Relaxed crystal structures

RbAu(IO3)4 (C2), relaxed in r2SCAN+rVV10:
{"group": "C2", "cell": {"a": 13.44, "b": 5.384, "c": 8.322, "beta": 108.89}, "sites": [["Rb", "2a", 0, 0, 0], ["Au", "2b", 0, 0.1494, 0.5], ["I", "4c", 0.1561, 0.4677, 0.3453], ["I", "4c", 0.1767, 0.4249, 0.8314], ["O", "4c", 0.029, 0.5359, 0.1963], ["O", "4c", 0.1018, 0.1337, 0.7332], ["O", "4c", 0.1212, 0.1487, 0.4112], ["O", "4c", 0.147, 0.6339, 0.5289], ["O", "4c", 0.2004, 0.299, 0.0423], ["O", "4c", 0.2018, 0.8339, 0.1995]]}

RbNiIO6 (P312), relaxed in r2SCAN+rVV10:
{"group": "P312", "cell": {"a": 4.944, "c": 6.371}, "sites": [["Rb", "1a", 0, 0, 0], ["Ni", "1d", "1/3", "2/3", 0.5], ["I", "1f", "2/3", "1/3", 0.5], ["O", "6l", 0.3739, -0.0031, 0.3345]]}

RbCu3O4 (Cmmm), relaxed in r2SCAN+rVV10:
{"group": "Cmmm", "cell": {"a": 10.764, "b": 5.436, "c": 4.276}, "sites": [["Rb", "2d", 0, 0, 0.5], ["Cu", "2b", 0.5, 0, 0], ["Cu", "4g", 0.2398, 0, 0], ["O", "8p", 0.1331, 0.2692, 0]]}

Rb2Ni4O8(NO3) (P3m1), relaxed in r2SCAN+rVV10:
{"group": "P3m1", "cell": {"a": 5.584, "c": 9.852}, "sites": [["Rb", "1b", "1/3", "2/3", 0.339], ["Rb", "1c", "2/3", "1/3", 0.6575], ["Ni", "1a", 0, 0, 0.0006], ["Ni", "3d", 0.5, 0.5, 0.0011], ["N", "1a", 0, 0, 0.5435], ["O", "3d", 0.1296, 0.8704, 0.5437], ["O", "1c", "2/3", "1/3", 0.0983], ["O", "3d", 0.1711, 0.8289, 0.0987], ["O", "1b", "1/3", "2/3", 0.9045], ["O", "3d", 0.8286, 0.1714, 0.9036]]}

RbNi4O6 (R-3m), relaxed in r2SCAN+rVV10:
{"group": "R-3m", "cell": {"a": 5.429, "c": 18.222}, "sites": [["Rb", "3b", 0, 0, 0.5], ["Ni", "3a", 0, 0, 0], ["Ni", "9e", 0.5, 0, 0], ["O", "18h", 0.8318, 0.1682, 0.0532]]}

RbNi6O11 (P31m), relaxed in r2SCAN+rVV10:
{"group": "P31m", "cell": {"a": 4.832, "c": 10.9}, "sites": [["Rb", "1a", 0, 0, 0.5], ["Ni", "3c", 0.3338, 0, 0.1989], ["O", "2b", "1/3", "2/3", 0.1128], ["O", "3c", 0.6851, 0, 0.2858], ["O", "3c", 0.6652, 0, 0.7237], ["Ni", "1a", 0, 0, 0.8112], ["Ni", "2b", "1/3", "2/3", 0.812], ["O", "3c", 0.3313, 0, 0.8973]]}

RbRu4O8 (I4/m), relaxed in r2SCAN+rVV10:
{"group": "I4/m", "cell": {"a": 9.879, "c": 3.162}, "sites": [["Rb", "2b", 0, 0, 0.5], ["Ru", "8h", 0.3515, 0.1677, 0], ["O", "8h", 0.1504, 0.2003, 0], ["O", "8h", 0.5449, 0.159, 0]]}

Rb2Ni4O8(CO3) (P3m1), relaxed in r2SCAN+rVV10:
{"group": "P3m1", "cell": {"a": 5.569, "c": 10.034}, "sites": [["Rb", "1b", "1/3", "2/3", 0.3536], ["Rb", "1c", "2/3", "1/3", 0.6638], ["Ni", "1a", 0, 0, 0.0103], ["Ni", "3d", 0.5, 0.5, 0.0108], ["C", "1a", 0, 0, 0.5491], ["O", "3d", 0.1319, 0.8681, 0.5492], ["O", "1c", "2/3", "1/3", 0.1061], ["O", "3d", 0.1703, 0.8297, 0.1062], ["O", "1b", "1/3", "2/3", 0.9161], ["O", "3d", 0.8293, 0.1707, 0.9155]]}
